Relaxed structures from a DFT study of Be on In's site at the I1 stacking fault on (0001) in InN (P63mc)

They can include metastable forms and reference structures, such as a clean host or a free molecule. Learned potentials proposed many of the starting structures, and made any amorphous part.

A guest at one site (BeIn107N108, charge -1), relaxed in r2SCAN:
216
Lattice="10.6427 -6.1446 0 0 12.2892 0 -1.7738 1.0241 25.7689" pbc="T T T"
N 5.321 -3.07 2.15
N 8.871 -3.074 2.15
N 3.547 0.017 2.1
N 1.789 3.063 2.1
N 5.306 3.063 2.1
N 8.866 3.071 2.15
N 0.002 6.143 2.15
N 7.093 6.143 2.15
N 1.774 9.219 2.15
N 7.096 -0.001 2.151
N 3.547 6.146 2.151
N -0.002 12.288 2.151
In 7.095 -4.097 2.832
In 1.786 -1.015 2.813
In 5.309 -1.015 2.813
In 8.869 -1.025 2.833
In 3.547 2.048 2.832
In 0.014 2.053 2.814
In 7.08 2.053 2.813
In 1.776 5.105 2.814
In 5.319 5.105 2.813
In 8.868 5.12 2.833
In 0 8.192 2.832
In 3.547 8.193 2.833
N 7.095 -4.097 5.009
N 1.778 -1.022 4.996
N 5.317 -1.022 4.996
N 8.868 -1.024 5.01
N 3.548 2.048 5.009
N 0.004 2.05 4.997
N 7.091 2.05 4.996
N 1.774 5.116 4.997
N 5.321 5.115 4.996
N 8.869 5.12 5.01
N 0 8.193 5.009
N 3.547 8.192 5.01
In 5.321 -3.069 5.693
In 8.872 -3.074 5.693
In 0.003 0.001 5.689
In 3.547 -0.001 5.699
In 7.092 0.002 5.689
In 1.774 3.072 5.698
In 5.322 3.072 5.699
In 8.865 3.07 5.693
In 0.003 6.143 5.693
In 3.548 6.141 5.689
In 7.092 6.142 5.693
In 1.774 9.22 5.693
N 5.321 -3.071 7.87
N 8.869 -3.073 7.87
N 0 -0.001 7.867
N 3.548 -0.001 7.874
N 7.094 0 7.867
N 1.774 3.072 7.873
N 5.322 3.072 7.874
N 8.867 3.071 7.87
N 0 6.145 7.87
N 3.548 6.144 7.867
N 7.093 6.144 7.87
N 1.773 9.218 7.87
In 1.773 -1.024 8.568
In 5.323 -1.024 8.568
In 8.868 -1.024 8.563
In -0.001 2.047 8.565
In 3.548 2.048 8.566
In 7.096 2.046 8.568
In 1.774 5.121 8.565
In 5.321 5.121 8.568
In 8.868 5.12 8.563
In 0 8.194 8.564
In 3.547 8.193 8.563
In 7.094 8.192 8.564
N 1.773 -1.024 10.741
N 5.324 -1.025 10.741
N 8.868 -1.024 10.738
N -0.001 2.047 10.737
N 3.549 2.047 10.738
N 7.097 2.046 10.741
N 1.774 5.122 10.737
N 5.321 5.12 10.741
N 8.867 5.12 10.738
N 0 8.195 10.738
N 3.547 8.195 10.738
N 7.093 8.191 10.738
In 5.321 -3.073 11.444
In 8.867 -3.074 11.438
In 3.549 -0.001 11.44
In 7.096 -0.001 11.447
In 1.773 3.072 11.435
In 5.323 3.071 11.44
In 8.869 3.072 11.444
In 0 6.146 11.438
In 3.547 6.147 11.439
In 7.095 6.144 11.445
In 1.774 9.217 11.445
In -0.003 12.288 11.439
N 5.321 -3.073 13.622
N 8.866 -3.075 13.613
N 3.55 -0.001 13.615
N 7.095 -0.001 13.625
N 1.773 3.072 13.609
N 5.323 3.07 13.615
N 8.869 3.072 13.622
N 0.001 6.147 13.613
N 3.546 6.147 13.614
N 7.095 6.144 13.624
N 1.774 9.217 13.624
N -0.004 12.288 13.614
In 8.87 -5.12 14.333
In 7.097 -2.051 14.331
In 3.548 -2.046 14.331
In 1.773 1.022 14.315
In 5.319 1.025 14.333
In 8.872 1.023 14.331
In -0.002 4.097 14.315
In 3.548 4.097 14.315
In 7.093 4.094 14.331
In 1.773 7.166 14.333
In 5.318 7.167 14.331
In -0.001 10.244 14.331
N 8.873 -5.118 16.503
N 7.099 -2.053 16.5
N 3.548 -2.042 16.5
N 1.773 1.023 16.476
N 5.316 1.026 16.503
N 8.875 1.022 16.5
N -0.001 4.096 16.475
N 3.548 4.096 16.476
N 7.09 4.092 16.5
N 1.773 7.163 16.503
N 5.315 7.166 16.5
N -0.002 10.247 16.5
In 5.321 -3.073 17.202
In 8.882 -3.067 17.212
In 0.012 0.009 17.212
In 3.535 0.009 17.212
In 7.094 0 17.195
In 1.773 3.072 17.176
In 5.307 3.078 17.212
In 8.869 3.072 17.202
In 0.001 6.129 17.212
In 3.545 6.129 17.212
In 7.095 6.145 17.196
In 1.773 9.216 17.195
N 1.773 3.072 19.313
N 5.321 -3.073 19.371
N 8.898 -3.062 19.379
N 0.023 0.02 19.379
N 3.524 0.02 19.379
N 7.097 -0.002 19.361
N 5.292 3.082 19.379
N 8.869 3.072 19.371
N 0.005 6.114 19.379
N 3.542 6.114 19.379
N 7.092 6.143 19.361
N 1.773 9.219 19.361
In 8.869 -5.12 20.056
In 7.11 -2.054 20.063
In 3.544 -2.033 20.063
In 5.32 1.024 20.056
In 8.881 1.013 20.063
In 1.773 1.087 20.146
In 0.054 4.065 20.146
In 3.493 4.065 20.146
In 7.08 4.091 20.063
In 1.773 7.167 20.056
In 5.309 7.158 20.063
In 0.002 10.256 20.063
N 7.138 -2.069 22.23
N 3.544 -2.001 22.23
N 5.331 1.018 22.216
N 8.908 0.997 22.23
N 7.052 4.075 22.23
N 5.282 7.141 22.23
N 1.773 7.18 22.216
N 8.858 7.163 22.216
N 0.003 10.288 22.23
N 1.773 1.29 22.312
N 0.23 3.963 22.312
N 3.316 3.963 22.312
In 5.321 -3.073 22.896
In 8.971 -3.073 22.895
In 7.103 -0.005 22.901
In 0.051 0.088 22.895
In 3.496 0.088 22.895
Be 1.774 3.073 22.931
In 5.219 3.072 22.895
In 8.869 3.072 22.896
In 0.051 6.056 22.895
In 3.496 6.056 22.895
In 7.086 6.139 22.901
In 1.773 9.226 22.901
N 1.773 3.072 24.788
N 5.321 -3.073 25.067
N 8.876 -3.076 25.066
N 0.001 0.008 25.066
N 3.546 0.008 25.066
N 7.099 -0.003 25.07
N 5.314 3.069 25.066
N 8.869 3.072 25.067
N 0.006 6.139 25.066
N 3.541 6.139 25.066
N 7.091 6.142 25.07
N 1.773 9.221 25.07
In 7.106 -2.055 25.741
In 3.547 -2.035 25.741
In 5.322 1.023 25.743
In 1.773 1.095 25.665
In 0.062 4.06 25.666
In 3.485 4.06 25.666
In 7.083 4.09 25.741
In -1.763 7.161 25.741
In 1.773 7.17 25.744
In 5.31 7.161 25.741
In 8.867 7.167 25.744
In 0 10.254 25.741

A guest at one site (BeIn107N108, charge -1), relaxed in r2SCAN:
216
Lattice="10.6427 -6.1446 0 0 12.2892 0 -1.7738 1.0241 25.7689" pbc="T T T"
Be -0.002 12.288 0.023
N -0.001 0 1.88
N 5.317 -3.07 2.162
N 8.87 -3.081 2.159
N 3.54 0.003 2.158
N 7.095 0 2.16
N 1.772 3.064 2.159
N 5.325 3.074 2.162
N 8.875 3.077 2.158
N 0 6.14 2.162
N 3.547 6.144 2.159
N 7.102 6.147 2.159
N 1.767 9.221 2.158
In 7.093 -4.096 2.836
In 1.711 -0.989 2.758
In 5.309 -1.018 2.833
In 8.869 -1.038 2.833
In 0 1.976 2.758
In 3.549 2.049 2.836
In 7.106 2.055 2.833
In 1.773 5.107 2.833
In 5.333 5.126 2.833
In 8.931 5.156 2.758
In 0 8.191 2.836
In 3.536 8.199 2.833
N 7.093 -4.096 5.012
N 1.758 -1.016 4.961
N 5.319 -1.023 5.011
N 8.869 -1.027 5.011
N 0 2.03 4.961
N 3.549 2.049 5.012
N 7.097 2.049 5.011
N 1.774 5.118 5.011
N 5.323 5.121 5.011
N 8.884 5.129 4.961
N 0 8.191 5.012
N 3.545 8.194 5.011
In 5.321 -3.072 5.694
In 8.881 -3.082 5.675
In 0 0 5.693
In 3.533 -0.006 5.674
In 7.095 0 5.693
In 1.761 3.062 5.675
In 5.321 3.072 5.694
In 8.871 3.087 5.675
In 0 6.144 5.694
In 3.547 6.144 5.693
In 7.109 6.139 5.675
In 1.771 9.232 5.674
N 5.321 -3.073 7.871
N 8.873 -3.075 7.858
N 0 0 7.869
N 3.543 -0.003 7.857
N 7.095 0 7.87
N 1.77 3.069 7.858
N 5.321 3.072 7.871
N 8.869 3.077 7.858
N 0 6.145 7.871
N 3.547 6.144 7.87
N 7.099 6.142 7.858
N 1.774 9.222 7.857
In 7.098 -4.098 8.55
In 1.774 -1.025 8.56
In 5.318 -1.022 8.554
In 8.869 -1.028 8.554
In 0 2.048 8.56
In 3.544 2.046 8.55
In 7.098 2.05 8.554
In 1.774 5.117 8.554
In 5.324 5.122 8.554
In 8.869 5.12 8.56
In 0 8.196 8.55
In 3.544 8.194 8.554
N 7.096 -4.097 10.727
N 1.775 -1.025 10.735
N 5.321 -1.023 10.731
N 8.869 -1.025 10.731
N 0 2.048 10.734
N 3.547 2.047 10.728
N 7.096 2.049 10.731
N 1.773 5.119 10.731
N 5.322 5.121 10.731
N 8.869 5.12 10.734
N 0.001 8.194 10.728
N 3.546 8.192 10.731
In 5.321 -3.072 11.425
In 8.868 -3.072 11.429
In 0.001 -0.001 11.431
In 3.549 0 11.432
In 7.095 0.001 11.429
In 1.775 3.072 11.43
In 5.32 3.072 11.427
In 8.87 3.071 11.43
In 0 6.146 11.427
In 3.547 6.144 11.429
In 7.094 6.145 11.429
In 1.774 9.216 11.432
N 5.32 -3.072 13.605
N 8.868 -3.071 13.608
N 0.001 -0.001 13.61
N 3.549 -0.001 13.611
N 7.095 0.002 13.609
N 1.775 3.073 13.609
N 5.32 3.071 13.608
N 8.869 3.07 13.609
N 0 6.146 13.608
N 3.546 6.143 13.609
N 7.094 6.144 13.608
N 1.775 9.216 13.611
In 8.868 -5.121 14.309
In 3.548 -2.049 14.319
In 7.093 -2.047 14.311
In 1.775 1.025 14.313
In 5.322 1.024 14.317
In 8.869 1.023 14.319
In 0.001 4.097 14.311
In 3.548 4.096 14.319
In 7.095 4.094 14.311
In 1.773 7.168 14.317
In 5.319 7.17 14.311
In 0 10.239 14.313
N 8.868 -5.121 16.477
N 3.547 -2.048 16.491
N 7.091 -2.048 16.481
N 1.775 1.026 16.482
N 5.321 1.024 16.489
N 8.869 1.024 16.491
N 0.003 4.097 16.481
N 3.547 4.096 16.491
N 7.095 4.093 16.481
N 1.773 7.168 16.489
N 5.319 7.171 16.481
N -0.001 10.238 16.482
In 5.323 -3.074 17.194
In 8.868 -3.071 17.176
In 0.001 -0.001 17.177
In 3.545 0.002 17.192
In 7.094 -0.003 17.192
In 1.772 3.071 17.194
In 5.324 3.073 17.192
In 8.868 3.074 17.194
In 0 6.142 17.192
In 3.549 6.147 17.192
In 7.093 6.144 17.176
In 1.771 9.217 17.192
N 8.868 -3.071 19.337
N 0 -0.001 19.337
N 7.094 6.144 19.337
N 5.326 -3.075 19.364
N 3.542 0.004 19.362
N 7.094 -0.006 19.362
N 1.768 3.069 19.364
N 5.327 3.074 19.362
N 8.868 3.078 19.364
N 0.001 6.138 19.362
N 3.552 6.149 19.362
N 1.767 9.219 19.362
In 8.868 -5.121 20.038
In 7.107 -2.057 20.073
In 3.548 -2.049 20.057
In 1.759 1.018 20.073
In 5.321 1.024 20.063
In 8.868 1.025 20.057
In -0.013 4.087 20.074
In 3.546 4.096 20.057
In 7.096 4.111 20.074
In 1.773 7.168 20.063
In 5.335 7.163 20.074
In -0.002 10.256 20.073
N 8.868 -5.121 22.174
N 7.118 -2.068 22.241
N 3.545 -2.047 22.222
N 1.744 1.014 22.241
N 5.321 1.024 22.232
N 8.868 1.021 22.222
N -0.024 4.076 22.241
N 3.549 4.097 22.222
N 7.1 4.126 22.241
N 1.773 7.168 22.232
N 5.35 7.158 22.241
N -0.006 10.271 22.241
In 5.322 -3.073 22.917
In 3.532 0.005 22.924
In 7.097 -0.016 22.924
In 1.772 3.072 22.917
In 5.333 3.082 22.924
In 8.868 3.073 22.917
In -0.004 6.128 22.924
In 3.562 6.15 22.924
In 1.761 9.227 22.924
In 8.868 -3.135 23.007
In -0.055 0.031 23.007
In 7.149 6.176 23.008
N 5.311 -3.067 25.077
N 3.504 0.02 25.091
N 7.098 -0.047 25.091
N 1.783 3.078 25.077
N 5.36 3.099 25.091
N 8.868 3.061 25.077
N -0.004 6.097 25.091
N 3.59 6.165 25.091
N 1.734 9.243 25.091
N 8.868 -3.339 25.173
N -0.231 0.133 25.173
N 7.325 6.278 25.173
In 7.146 -2.137 25.756
In 3.539 -2.044 25.762
In 1.671 1.024 25.756
In 5.321 1.024 25.757
In 8.868 1.014 25.762
In -0.052 4.007 25.756
In 3.555 4.101 25.762
In 7.146 4.185 25.756
In 1.773 7.168 25.757
In 5.423 7.168 25.756
In -0.052 10.329 25.756
